Relaxed structures from a DFT study of these cases:
- an O vacancy near the interface of amorphous Al2O3 on amorphous InGaZn4O7
- an O vacancy with added H near the interface of amorphous Al2O3 on amorphous InGaZn4O7

They can include metastable forms and reference structures, such as a clean host or a free molecule. Learned potentials proposed many of the starting structures, and made any amorphous part.

A periodic cell (Al52Ga11HIn11O154Zn44, charge +1), relaxed in r2SCAN:
273
Lattice="11 0 0 0 11 0 0 0 25.5228" pbc="T T T"
O 2.182 0.319 0.016
Al 3.622 1.354 0.049
Zn 3.573 4.386 0.052
Zn 0.557 1.334 0.19
O 5.52 3.892 0.174
O 8.567 7.763 0.181
Al 10.686 4.588 0.348
Zn 2.294 6.929 0.313
Zn 10.527 7.908 0.442
Zn 5.09 8.64 0.372
Ga 6.644 0.505 0.516
O 7.004 9.735 0.588
In 7.565 5.827 0.659
O 3.205 8.827 0.779
Zn 8.615 2.313 1.418
O 2.995 5.602 1.448
O 6.005 7.204 1.429
O 3.956 1.88 1.709
O 10.423 1.563 1.828
O 6.87 1.361 2.131
O 7.76 3.986 2.064
O 10.852 4.481 2.14
O 0.849 7.617 2.118
In 7.732 8.456 2.13
In 5.709 3.203 2.278
Zn 4.465 6.526 2.389
Zn 1.347 5.721 2.571
O 8.675 6.603 2.573
Zn 2.363 8.888 2.597
Zn 10.671 10.901 2.773
Ga 3.048 0.964 3.043
O 9.521 9.362 2.989
O 1.659 10.682 3.032
Zn 0.326 2.79 3.16
O 4.875 4.889 3.341
Zn 10.473 7.679 3.545
In 8.927 4.826 3.643
O 3.79 7.917 3.629
O 6.933 9.561 3.691
O 2.151 2.426 3.821
Zn 6.294 0.616 3.856
O 4.377 10.99 3.851
O 5.488 2.516 4.386
O 1.937 5.471 4.452
Zn 5.251 8.942 4.493
Ga 8.636 10.01 4.631
O 10.188 3.373 4.703
In 3.424 3.853 4.656
O 10.278 0.169 4.8
Zn 5.732 5.763 4.863
O 0.933 8.413 4.89
Zn 1.082 10.374 5.048
O 9.936 6.334 5.051
Zn 2.608 7.308 5.073
O 7.557 5.021 5.289
O 7.648 0.428 5.378
Zn 4.258 0.522 5.72
In 0.357 4.824 5.739
O 6.342 7.38 5.654
Zn 9.424 1.56 5.931
Ga 8.134 6.861 5.942
O 8.91 8.662 5.872
O 4.628 4.662 6.109
O 2.396 0.198 6.212
In 6.446 3.233 6.175
O 4.989 9.739 6.256
In 10.767 8.016 6.62
O 1.806 3.571 6.673
O 3.282 7.681 6.849
Zn 6.604 10.78 6.908
O 5.378 1.45 7.044
Zn 1.502 1.643 7.017
O 8.21 2.48 7.147
Zn 5.372 8.129 7.331
O 0.513 6.162 7.418
Zn 2.85 9.573 7.408
O 10.704 1.442 7.625
O 0.854 9.33 7.745
O 8.681 6.863 7.782
Zn 4.674 5.125 7.986
Zn 2.271 6.699 8.101
O 6.242 4.039 8.2
O 6.71 9.559 8.409
Ga 1.98 3.813 8.53
Zn 4.263 1.173 8.609
Zn 9.714 2.849 8.565
O 5.542 6.741 8.688
Zn 0.065 10.817 8.67
Zn 7.004 2.355 8.781
Zn 7.298 5.614 8.817
O 2.586 2.109 8.912
Zn 10.223 5.713 8.943
O 3.841 10.282 8.984
O 3.087 5.146 9.123
In 8.311 8.502 9.175
O 0.395 3.994 9.413
O 8.785 4.465 9.355
O 9.487 10.141 9.697
O 2.409 7.698 9.817
O 5.721 1.398 9.941
O 8.544 2.049 10.092
H 3.301 7.435 10.112
Zn 5.647 10.093 10.061
O 10.492 7.138 10.237
O 1.133 0.026 10.338
O 7.548 7.06 10.477
Zn 5.587 6.953 10.646
Ga 8.492 0.365 10.803
In 2.8 9.723 10.756
In 2.17 1.758 11.004
Ga 8.428 3.711 11.117
Ga 1.069 7.231 11.112
O 4.642 8.642 11.199
Zn 3.653 5.15 11.258
O 7.137 10.275 11.307
Ga 5.444 2.478 11.388
O 6.597 3.957 11.362
Zn 0.444 4.41 11.365
Zn 10.728 9.993 11.43
O 3.752 3.234 11.521
O 3.553 0.37 11.814
O 9.648 4.961 11.832
Zn 9.01 6.934 11.761
O 1.801 5.768 12.009
O 1.219 8.818 11.994
O 9.671 0.413 12.212
O 0.717 2.678 12.159
O 9.438 8.66 12.617
Zn 6.337 5.402 12.723
O 8.468 2.71 12.879
Zn 4.804 7.77 12.983
Zn 7.781 9.605 13.015
O 5.67 1.65 13.132
Ga 10.174 1.978 13.115
Al 4.164 0.555 13.436
O 7.988 6.231 13.576
Zn 0.018 8.59 13.699
Zn 9.624 5.229 13.794
O 3.063 7.513 13.842
Al 2.017 6.07 14.036
Ga 7.123 2.496 14.108
Zn 4.316 3.278 14.056
O 6.356 8.323 14.09
Zn 1.568 2.687 14.157
O 2.731 4.431 14.212
O 0.231 6.671 14.169
O 3.204 1.675 14.283
O 6.17 4.14 14.295
O 4.255 9.983 14.31
O 0.227 1.213 14.357
O 10.536 3.715 14.397
O 7.23 10.631 14.589
O 1.27 9.614 14.795
Al 2.893 8.909 14.919
Al 7.593 7.307 14.955
Al 5.808 9.77 15.254
Al 0.389 10.988 15.525
O 7.804 1.91 15.735
O 9.096 7.815 15.795
O 1.797 6.011 15.949
O 9.728 10.42 15.926
Al 8.149 0.202 15.952
Al 5.896 4.8 16.046
O 4.339 5.71 15.996
Al 0.157 6.73 16.013
O 4.606 3.26 16.135
Al 10.765 3.781 16.118
Al 2.959 4.449 16.137
O 1.501 3.255 16.246
O 6.822 6.392 16.218
O 5.337 0.167 16.537
O 10.101 5.423 16.57
O 3.201 8.413 16.57
O 6.411 8.914 16.692
O 0.927 0.531 17.026
O 7.4 4.162 16.958
O 0.345 8.205 17.04
Al 9.74 8.971 16.955
Al 4.844 1.794 17.091
O 9.852 2.861 17.239
Al 3.531 6.5 17.415
Al 1.623 1.994 17.52
Al 7.96 2.533 17.52
Al 8.553 5.368 17.537
O 7.753 0.052 17.702
Al 6.434 7.471 17.794
Al 1.934 8.661 17.813
O 3.294 1.542 17.927
O 3.064 4.739 17.918
Al 6.099 10.264 17.972
O 6.168 2.345 18.191
O 5.042 6.554 18.429
O 7.798 6.612 18.555
O 2.431 7.209 18.617
O 9.476 9.436 18.653
O 2.226 10.045 18.825
O 1.096 2.939 18.912
O 8.78 1.917 19.102
Al 10.2 3.077 19.104
O 9.178 4.582 19.086
O 5.982 8.83 19.065
Al 8.948 0.154 19.237
Al 3.338 0.351 19.244
O 5.101 0.146 19.316
Al 2.509 4.187 19.475
Al 5.746 3.103 19.711
O 6.463 4.697 20.047
O 3.944 3.113 20.095
O 1.139 5.297 20.063
Al 5.199 5.935 20.081
O 0.73 8.416 20.134
Al 10.001 8.511 20.055
Al 8.191 5.628 20.15
O 10.678 0.261 20.252
Al 2.026 6.967 20.328
Al 1.188 10.148 20.413
O 9.342 6.997 20.465
O 7.758 10.809 20.548
O 3.574 5.587 20.632
Al 5.043 8.652 20.565
O 2.453 0.428 20.783
Al 6.109 0.353 20.86
O 10.539 3.037 20.942
O 3.31 8.347 20.972
O 5.911 2.078 21.142
O 5.86 7.167 21.186
Al 0.573 4.373 21.424
O 9.521 9.193 21.64
Al 10.747 1.435 21.668
O 5.299 9.993 21.658
Al 4.264 2.639 21.842
O 8.373 5.551 22.025
O 2.188 3.772 22.052
O 1.831 6.645 22.138
Al 9.029 7.303 22.189
Al 8.406 10.49 22.224
O 0.954 10.072 22.355
O 9.236 1.134 22.521
Al 3.288 5.344 22.509
Al 2.355 0.324 22.576
Al 2.972 8.082 22.744
O 3.966 1.156 22.769
O 4.717 4.091 22.814
O 1.07 1.618 22.94
O 6.839 0.33 22.994
O 10.79 4.82 22.969
O 7.635 7.941 23.012
Al 5.976 7.227 23.084
O 4.21 6.841 23.16
Al 8.956 4.586 23.343
O 10.433 7.5 23.281
O 7.555 3.383 23.404
Al 10.617 9.318 23.374
Al 5.073 10.575 23.386
O 3.258 9.857 23.493
Al 7.903 1.663 23.554
Al 0.812 6.364 23.655
Al 1.647 3.268 23.776
O 8.966 9.955 23.895
Al 6.041 4.221 24.002
O 2.288 5.104 24.1
O 5.758 8.878 24.095
O 6.532 5.886 24.213
O 1.933 7.877 24.22
Al 7.706 8.895 24.559
O 3.022 2.738 24.762
Al 2.121 9.574 25.015
O 5.05 0.419 25.09
O 0.397 3.165 25.11
O 9.077 4.744 25.128
O 0.297 9.55 25.092
O 8.018 1.478 25.283
O 0.354 6.155 25.436

A periodic cell (Al52Ga11HIn11O154Zn44, charge +3), relaxed in HSE06:
273
Lattice="11 0 0 0 11 0 0 0 25.5228" pbc="T T T"
O 2.208 0.306 0.01
Al 3.646 1.334 0.02
Zn 0.572 1.325 0.144
Zn 3.618 4.342 0.063
Zn 2.431 6.834 0.126
O 5.553 3.877 0.15
O 8.588 7.766 0.202
Al 10.714 4.598 0.304
Zn 10.568 7.906 0.413
Zn 5.115 8.661 0.352
Ga 6.678 0.504 0.484
In 7.591 5.85 0.635
O 7.026 9.735 0.583
O 3.217 8.784 0.736
Zn 8.641 2.334 1.368
O 3.01 5.604 1.421
O 6.025 7.215 1.424
O 3.973 1.866 1.685
O 10.436 1.561 1.8
O 7.772 4.008 2.031
O 6.899 1.362 2.1
O 10.86 4.492 2.09
O 0.778 7.631 2.131
In 7.723 8.463 2.126
In 5.751 3.184 2.217
Zn 4.462 6.547 2.346
Zn 1.33 5.76 2.471
Zn 2.308 8.86 2.501
O 8.663 6.621 2.625
Zn 10.615 10.914 2.761
Ga 3.035 0.952 2.988
O 9.476 9.373 3.029
O 1.645 10.674 2.994
Zn 0.315 2.822 3.113
O 4.885 4.867 3.246
Zn 10.396 7.658 3.511
In 8.894 4.818 3.629
O 3.743 7.918 3.592
O 6.91 9.582 3.673
Zn 6.307 0.645 3.829
O 2.15 2.411 3.79
O 4.364 0.015 3.851
O 5.536 2.518 4.338
Zn 5.16 9.049 4.347
O 1.9 5.46 4.402
In 3.415 3.882 4.485
O 10.18 3.433 4.648
Ga 8.595 9.978 4.655
O 10.247 0.156 4.817
Zn 5.777 5.684 4.758
O 0.891 8.408 4.883
Zn 1.071 10.356 4.944
Zn 2.548 7.293 5.01
O 9.87 6.37 5.105
O 7.552 4.965 5.309
O 7.612 0.393 5.414
O 6.351 7.328 5.516
Zn 4.189 0.494 5.718
In 0.322 4.864 5.689
Zn 9.32 1.463 5.986
O 4.572 4.632 5.993
Ga 8.108 6.839 5.95
O 8.849 8.671 5.966
In 6.394 3.202 6.139
O 2.323 0.16 6.207
O 4.95 9.69 6.216
In 10.742 8.04 6.575
O 1.634 3.517 6.652
Zn 1.312 1.607 6.838
O 3.167 7.635 6.831
Zn 6.519 10.732 6.902
Zn 5.181 7.928 6.979
O 5.289 1.43 7.051
O 8.132 2.475 7.17
O 0.405 6.17 7.416
Zn 2.777 9.561 7.402
O 10.607 1.372 7.658
O 0.82 9.22 7.84
Zn 4.505 5.014 7.862
O 8.483 6.833 7.861
O 6.085 3.974 8.175
Zn 2.091 6.815 8.187
Ga 1.771 3.72 8.472
O 5.477 6.683 8.482
Zn 4.117 1.207 8.584
Zn 9.6 2.828 8.566
O 6.718 9.798 8.558
Zn 6.878 2.292 8.739
Zn 0.004 10.749 8.684
Zn 7.131 5.53 8.757
Zn 10.082 5.732 8.913
O 2.457 2.098 8.99
O 2.936 5.051 9.016
O 3.774 10.277 8.979
In 8.143 8.495 9.163
O 0.219 3.983 9.386
O 8.624 4.486 9.404
O 9.423 10.064 9.749
Zn 4.64 7.525 9.871
O 2.579 7.586 9.905
O 5.593 1.448 9.98
O 8.427 2.019 10.105
Zn 5.61 10.376 10.089
O 10.511 7.011 10.322
O 1.06 10.948 10.365
In 2.76 9.664 10.721
Ga 8.458 0.32 10.781
O 7.428 7.393 10.78
In 2.067 1.664 11.05
Zn 3.057 4.81 10.961
Ga 1.151 7.203 11.046
Ga 8.315 3.664 11.104
Zn 0.232 4.387 11.336
O 4.709 8.735 11.262
Zn 10.716 9.928 11.44
Ga 5.372 2.506 11.459
O 3.655 3.158 11.539
O 6.494 4.022 11.457
O 7.08 10.363 11.507
O 3.47 0.3 11.826
Zn 9.062 6.999 11.784
O 9.479 4.913 11.905
O 1.713 5.7 12.028
O 1.296 8.749 12.001
O 0.614 2.667 12.12
Zn 6.444 8.491 12.119
O 9.594 0.392 12.252
O 9.599 8.711 12.695
O 8.376 2.658 12.951
H 3.398 7.687 13.04
Zn 6.929 5.018 13.064
O 5.582 1.631 13.151
Ga 10.124 2.007 13.161
Zn 8.315 10.053 13.25
Al 4.103 0.509 13.435
O 8.129 6.312 13.694
Zn 0.221 8.572 13.719
Zn 9.764 5.277 13.859
O 3.024 7.477 13.901
O 6.734 8.58 14.047
Al 1.984 5.967 14.125
Ga 7.107 2.207 14.24
Zn 1.54 2.656 14.215
Zn 4.322 3.183 14.211
O 2.743 4.375 14.248
O 0.259 6.653 14.198
O 0.202 1.155 14.324
O 3.145 1.613 14.289
O 4.351 9.981 14.348
O 10.562 3.679 14.445
O 6.22 3.958 14.464
O 7.297 10.984 14.623
O 1.397 9.647 14.831
Al 7.69 7.425 15.044
Al 3.017 8.949 15.002
Al 5.954 9.872 15.216
Al 0.434 10.988 15.542
O 7.919 1.984 15.903
O 9.233 7.774 15.89
O 9.75 10.402 15.927
O 4.335 5.663 16.015
O 1.791 5.995 15.967
Al 8.232 0.283 16.117
Al 5.927 4.818 16.12
Al 0.151 6.769 16.062
O 4.577 3.222 16.221
Al 10.808 3.788 16.177
Al 2.982 4.408 16.203
O 6.758 6.468 16.152
O 1.524 3.234 16.292
O 5.424 0.197 16.562
O 10.151 5.421 16.601
O 3.276 8.374 16.609
O 6.589 8.973 16.633
O 0.909 0.56 17.044
O 7.428 4.255 17.045
Al 9.817 8.993 17.02
O 0.428 8.243 17.06
Al 4.885 1.787 17.194
O 9.895 2.93 17.331
Al 3.575 6.469 17.452
Al 1.649 1.983 17.584
Al 8.001 2.635 17.628
Al 8.656 5.373 17.621
O 7.809 0.044 17.806
Al 6.467 7.48 17.758
Al 2.002 8.652 17.854
O 3.317 1.512 17.969
O 3.078 4.735 17.961
Al 6.16 10.279 17.989
O 6.213 2.394 18.246
O 5.103 6.518 18.414
O 7.843 6.644 18.53
O 2.479 7.193 18.637
O 9.548 9.465 18.692
O 2.271 10.05 18.837
O 1.139 2.935 18.968
O 5.943 8.819 18.996
O 8.823 1.942 19.16
Al 10.251 3.095 19.173
O 9.216 4.605 19.164
O 5.16 0.167 19.325
Al 9.003 0.178 19.305
Al 3.391 0.335 19.285
Al 2.545 4.186 19.525
Al 5.782 3.132 19.769
O 3.984 3.119 20.128
O 6.499 4.727 20.081
O 1.166 5.298 20.075
Al 5.228 5.953 20.088
O 0.771 8.419 20.142
Al 10.045 8.531 20.09
Al 8.197 5.663 20.183
O 10.72 0.276 20.276
Al 2.057 6.958 20.337
Al 1.224 10.152 20.432
O 9.333 7.04 20.475
Al 5.064 8.667 20.548
O 3.608 5.591 20.64
O 7.794 10.8 20.577
O 2.493 0.419 20.802
Al 6.158 0.369 20.896
O 10.578 3.045 20.992
O 3.339 8.347 20.96
O 5.948 2.092 21.178
O 5.889 7.195 21.175
Al 0.607 4.39 21.446
O 5.32 10.001 21.644
Al 10.786 1.435 21.698
O 9.569 9.214 21.668
Al 4.296 2.64 21.869
O 8.397 5.581 22.039
O 2.216 3.787 22.067
O 1.86 6.636 22.133
Al 9.046 7.323 22.202
Al 8.437 10.492 22.251
O 0.985 10.084 22.363
O 9.268 1.133 22.534
Al 3.32 5.353 22.514
Al 2.388 0.324 22.588
Al 2.999 8.095 22.721
O 3.995 1.157 22.786
O 4.742 4.1 22.822
O 6.861 0.338 22.979
O 1.111 1.618 22.953
O 10.815 4.849 22.973
O 7.657 7.96 23.016
Al 5.999 7.248 23.079
O 4.234 6.859 23.158
Al 8.984 4.602 23.337
O 10.445 7.514 23.287
O 7.588 3.403 23.39
Al 10.643 9.329 23.375
Al 5.096 10.57 23.378
Al 7.92 1.682 23.528
O 3.29 9.857 23.483
Al 0.814 6.379 23.628
Al 1.679 3.269 23.775
O 8.989 9.96 23.914
Al 6.077 4.236 23.99
O 2.34 5.125 24.113
O 5.786 8.889 24.085
O 6.546 5.903 24.217
O 1.934 7.901 24.168
Al 7.735 8.895 24.566
O 3.037 2.727 24.762
Al 2.138 9.567 24.991
O 5.077 0.403 25.085
O 0.417 3.169 25.085
O 9.098 4.764 25.116
O 0.321 9.562 25.087
O 8.028 1.493 25.253
O 0.401 6.162 25.415

A periodic cell (Al52Ga11HIn11O154Zn44, charge +3), relaxed in HSE06:
273
Lattice="11 0 0 0 11 0 0 0 25.5228" pbc="T T T"
O 2.207 0.313 0.011
Al 3.644 1.342 0.022
Zn 0.572 1.332 0.145
O 5.552 3.887 0.148
Zn 3.615 4.36 0.052
Zn 2.394 6.866 0.176
O 8.587 7.768 0.196
Al 10.71 4.601 0.313
Zn 10.564 7.912 0.41
Zn 5.114 8.659 0.356
Ga 6.677 0.506 0.48
In 7.588 5.849 0.637
O 7.024 9.738 0.581
O 3.218 8.796 0.744
Zn 8.644 2.326 1.372
O 3.011 5.605 1.424
O 6.031 7.216 1.423
O 3.981 1.864 1.687
O 10.441 1.56 1.802
O 7.777 4.003 2.033
O 6.901 1.362 2.096
O 10.861 4.492 2.1
O 0.805 7.627 2.117
In 7.737 8.466 2.119
In 5.753 3.184 2.211
Zn 4.473 6.537 2.346
Zn 1.338 5.75 2.49
Zn 2.331 8.862 2.525
O 8.671 6.621 2.617
Zn 10.653 10.91 2.761
Ga 3.054 0.948 2.997
O 9.5 9.375 3.011
O 1.664 10.671 3.011
Zn 0.321 2.814 3.119
O 4.895 4.861 3.249
Zn 10.421 7.661 3.501
In 8.906 4.817 3.624
O 3.764 7.906 3.597
O 6.934 9.577 3.67
Zn 6.312 0.624 3.814
O 2.158 2.408 3.786
O 4.377 10.996 3.847
O 5.525 2.503 4.328
O 1.909 5.455 4.41
Zn 5.205 9.002 4.368
In 3.421 3.875 4.486
Ga 8.629 9.99 4.637
O 10.181 3.418 4.656
O 10.277 0.158 4.812
Zn 5.776 5.683 4.77
O 0.916 8.403 4.868
Zn 2.573 7.288 5.022
Zn 1.094 10.354 4.978
O 9.89 6.361 5.084
O 7.56 4.97 5.305
O 7.641 0.405 5.387
O 6.351 7.332 5.519
Zn 4.215 0.458 5.718
In 0.332 4.851 5.697
Ga 8.123 6.861 5.909
O 8.876 8.67 5.935
Zn 9.357 1.49 5.958
O 4.57 4.633 5.992
In 6.401 3.173 6.107
O 2.358 0.153 6.239
O 4.993 9.679 6.216
In 10.768 8.024 6.56
O 1.638 3.507 6.662
O 3.19 7.646 6.837
Zn 1.343 1.588 6.895
Zn 6.574 10.701 6.87
Zn 5.204 7.945 7.035
O 5.322 1.394 7.055
O 8.148 2.475 7.149
O 0.427 6.167 7.415
Zn 2.773 9.545 7.452
O 10.611 1.379 7.669
O 8.521 6.826 7.824
O 0.794 9.285 7.777
Zn 4.514 5.012 7.866
O 6.087 3.941 8.118
Zn 2.151 6.788 8.196
Ga 1.78 3.721 8.482
O 5.548 6.644 8.466
O 6.777 9.709 8.505
Zn 4.099 1.218 8.552
Zn 9.607 2.817 8.567
Zn 7.201 5.455 8.551
Zn 6.893 2.276 8.703
Zn 0.007 10.763 8.711
Zn 10.104 5.726 8.91
O 2.428 2.065 8.964
O 2.959 5.034 9.017
O 3.841 10.253 9.023
In 8.254 8.463 9.178
O 0.23 4.008 9.396
O 8.634 4.465 9.375
O 9.412 10.094 9.791
O 5.574 1.506 9.941
O 2.361 7.595 9.888
Zn 5.655 10.463 9.924
O 8.409 2.011 10.116
Zn 5.275 7.387 10.107
O 10.302 7.105 10.293
O 1.104 10.893 10.364
In 2.816 9.508 10.74
Ga 8.405 0.317 10.818
O 7.279 7.494 10.792
In 2.092 1.6 11.048
Zn 3 4.868 10.974
Ga 0.981 7.226 11.018
Ga 8.288 3.671 11.084
Ga 5.339 2.538 11.438
O 6.473 4.046 11.448
Zn 0.209 4.338 11.356
O 3.611 3.171 11.492
O 4.548 8.339 11.5
Zn 10.721 9.964 11.459
O 6.943 10.405 11.452
O 3.513 0.213 11.793
Zn 8.929 7.021 11.821
O 9.447 4.922 11.887
O 1.596 5.71 12.005
O 1.212 8.741 12.02
O 0.593 2.607 12.1
Zn 6.314 8.662 12.233
O 9.536 0.373 12.288
O 9.543 8.706 12.719
O 8.354 2.667 12.95
H 3.488 7.643 13.027
O 5.559 1.657 13.133
Zn 6.905 5.009 13.071
Ga 10.097 2.007 13.164
Al 4.104 0.498 13.404
Zn 8.349 10.052 13.351
O 8.1 6.321 13.687
Zn 0.192 8.568 13.723
Zn 9.758 5.291 13.836
O 3.013 7.479 13.864
Al 1.964 5.985 14.106
O 6.748 8.628 14.104
O 3.108 1.611 14.205
Ga 7.09 2.209 14.242
Zn 1.514 2.665 14.191
Zn 4.296 3.177 14.203
O 2.724 4.388 14.223
O 0.234 6.657 14.211
O 0.166 1.161 14.337
O 10.547 3.689 14.43
O 4.352 9.991 14.355
O 6.204 3.959 14.474
O 7.271 0.026 14.636
O 1.383 9.646 14.83
Al 3.006 8.937 14.975
Al 7.686 7.431 15.053
Al 5.934 9.905 15.264
Al 0.424 10.986 15.542
O 7.911 2.008 15.91
O 9.223 7.775 15.9
O 9.728 10.402 15.92
O 4.327 5.662 16.012
O 1.787 6.001 15.958
Al 8.226 0.31 16.132
Al 5.921 4.834 16.12
Al 0.148 6.771 16.068
O 4.539 3.21 16.204
Al 10.792 3.789 16.166
Al 2.965 4.416 16.191
O 6.74 6.487 16.154
O 1.509 3.235 16.276
O 5.41 0.209 16.583
O 10.145 5.424 16.602
O 3.267 8.377 16.592
O 6.584 8.998 16.665
O 0.894 0.561 17.044
O 7.419 4.274 17.047
Al 9.806 8.998 17.025
O 0.418 8.25 17.062
Al 4.867 1.802 17.204
O 9.886 2.935 17.331
Al 3.566 6.473 17.447
Al 1.634 1.989 17.578
Al 7.991 2.653 17.636
Al 8.652 5.388 17.624
O 7.801 0.069 17.817
Al 6.457 7.496 17.77
Al 2 8.662 17.844
O 3.3 1.518 17.973
O 3.064 4.741 17.951
Al 6.156 10.296 18.017
O 6.199 2.417 18.245
O 5.095 6.525 18.411
O 7.836 6.658 18.532
O 2.474 7.204 18.633
O 9.537 9.477 18.694
O 2.269 10.054 18.837
O 1.129 2.946 18.96
O 5.93 8.83 19.013
O 8.813 1.96 19.167
Al 10.245 3.107 19.174
O 9.209 4.617 19.163
O 5.154 0.187 19.338
Al 8.998 0.195 19.313
Al 3.383 0.343 19.29
Al 2.537 4.195 19.519
Al 5.773 3.144 19.776
O 3.974 3.129 20.125
O 6.493 4.738 20.083
O 1.161 5.305 20.076
Al 5.221 5.963 20.087
O 0.763 8.426 20.143
Al 10.037 8.541 20.091
Al 8.19 5.672 20.187
O 10.714 0.285 20.276
Al 2.052 6.968 20.337
Al 1.218 10.157 20.433
O 9.325 7.051 20.475
O 3.601 5.601 20.637
Al 5.053 8.675 20.561
O 7.786 10.81 20.58
O 2.482 0.427 20.803
Al 6.152 0.383 20.917
O 10.577 3.053 20.991
O 3.328 8.355 20.966
O 5.937 2.107 21.185
O 5.883 7.202 21.177
Al 0.608 4.396 21.448
Al 10.783 1.443 21.7
O 9.565 9.222 21.669
O 5.309 10.01 21.651
Al 4.276 2.653 21.871
O 8.399 5.587 22.04
O 2.219 3.787 22.065
O 1.855 6.642 22.135
Al 9.045 7.329 22.205
Al 8.433 10.498 22.252
O 0.979 10.091 22.363
O 9.263 1.141 22.532
Al 3.315 5.361 22.515
Al 2.38 0.331 22.591
Al 2.992 8.098 22.728
O 3.986 1.164 22.785
O 4.737 4.11 22.822
O 6.854 0.347 22.973
O 1.104 1.626 22.957
O 10.814 4.851 22.976
O 7.652 7.968 23.013
Al 5.995 7.254 23.08
O 4.231 6.864 23.157
Al 8.984 4.608 23.339
O 10.446 7.519 23.288
O 7.586 3.411 23.389
Al 10.64 9.335 23.376
Al 5.086 10.574 23.384
Al 7.916 1.69 23.527
O 3.282 9.862 23.487
Al 0.818 6.382 23.635
Al 1.675 3.279 23.78
O 8.984 9.967 23.915
Al 6.074 4.243 23.987
O 2.331 5.127 24.109
O 5.781 8.894 24.086
O 6.546 5.91 24.214
O 1.934 7.901 24.18
Al 7.731 8.9 24.565
O 3.035 2.735 24.765
Al 2.137 9.574 24.998
O 5.074 0.41 25.082
O 0.414 3.175 25.09
O 9.096 4.768 25.119
O 0.319 9.567 25.087
O 8.025 1.497 25.25
O 0.392 6.164 25.419
